Relaxed structures: W(110) on ZrO2(101) (tetragonal zirconia structure)

The metal film is strained to fit the substrate, and the learned potential PET-MAD placed it. DFT then relaxed the substrate's upper half and the film's two nearest planes, with the rest of the film rigid.

The substrate's slab alone (36 O and 18 Zr atoms), relaxed in r2SCAN+rVV10:
54
Lattice="-6.3211 3.5935 0 -6.3211 -7.187 0 0 0 27.3992" pbc="T T F"
O -7.342 -5.202 5.5
O -7.342 -1.609 5.5
O -7.342 1.985 5.5
O -10.836 -3.549 5.751
O -4.515 -3.549 5.751
O -4.515 0.044 5.751
Zr -5.489 -5.314 6.36
Zr -5.489 -1.721 6.36
Zr -5.489 1.873 6.36
Zr -8.568 -3.667 6.455
Zr -8.568 -0.074 6.455
Zr -2.247 -0.074 6.455
O -9.403 -5.397 7.049
O -9.403 -1.803 7.049
O -3.082 -1.803 7.049
O -6.687 -3.484 7.276
O -6.687 0.109 7.276
O -0.366 0.109 7.276
O -5.256 -5.293 8.438
O -5.256 -1.699 8.438
O -5.256 1.894 8.438
O -8.82 -3.593 8.737
O -8.82 0 8.737
O -2.499 0 8.737
Zr -6.514 -3.594 9.327
Zr -9.674 -1.797 9.327
Zr -3.353 -1.797 9.327
Zr -6.514 0 9.327
Zr -0.193 0 9.327
Zr -3.353 1.797 9.327
O -7.405 -5.387 9.935
O -7.405 -1.793 9.935
O -7.405 1.8 9.935
O -10.94 -3.496 10.213
O -4.619 -3.496 10.213
O -4.619 0.098 10.213
O -9.519 -5.284 11.379
O -9.519 -1.69 11.379
O -3.198 -1.69 11.379
O -6.782 -3.594 11.605
O -6.782 -0.001 11.605
O -0.461 -0.001 11.605
Zr -7.636 -5.45 12.194
Zr -7.636 -1.856 12.194
Zr -7.636 1.737 12.194
Zr -10.716 -3.528 12.296
Zr -4.395 -3.528 12.296
Zr -4.395 0.065 12.296
O -5.363 -5.35 12.909
O -5.363 -1.756 12.909
O -5.363 1.837 12.909
O -8.853 -3.426 13.144
O -8.853 0.167 13.144
O -2.532 0.167 13.144

The strained film alone (40 W atoms), relaxed in r2SCAN+rVV10:
40
Lattice="-6.3211 3.5935 0 -6.3211 -7.187 0 0 0 27.3992" pbc="T T F"
W -6.814 -5.619 15.396
W -9.343 -5.26 15.396
W -5.55 -3.104 15.396
W -8.078 -2.744 15.396
W -10.607 -2.385 15.396
W -1.757 -0.948 15.396
W -4.286 -0.588 15.396
W -6.814 -0.229 15.396
W -9.343 0.13 15.396
W -5.55 2.286 15.396
W -4.917 -4.543 17.6
W -7.446 -4.184 17.6
W -9.974 -3.824 17.6
W -12.503 -3.465 17.6
W -3.653 -2.027 17.6
W -6.182 -1.668 17.6
W -8.71 -1.309 17.6
W -2.389 0.488 17.6
W -4.917 0.847 17.6
W -7.446 1.207 17.6
W -6.814 -5.622 19.871
W -9.343 -5.263 19.871
W -5.55 -3.107 19.871
W -8.079 -2.747 19.871
W -10.607 -2.388 19.871
W -1.758 -0.95 19.871
W -4.286 -0.591 19.871
W -6.814 -0.232 19.871
W -9.343 0.128 19.871
W -5.55 2.284 19.871
W -4.918 -4.544 22.106
W -7.447 -4.185 22.106
W -9.975 -3.825 22.106
W -12.503 -3.466 22.106
W -3.654 -2.028 22.106
W -6.182 -1.669 22.106
W -8.711 -1.31 22.106
W -2.39 0.487 22.106
W -4.918 0.846 22.106
W -7.447 1.206 22.106
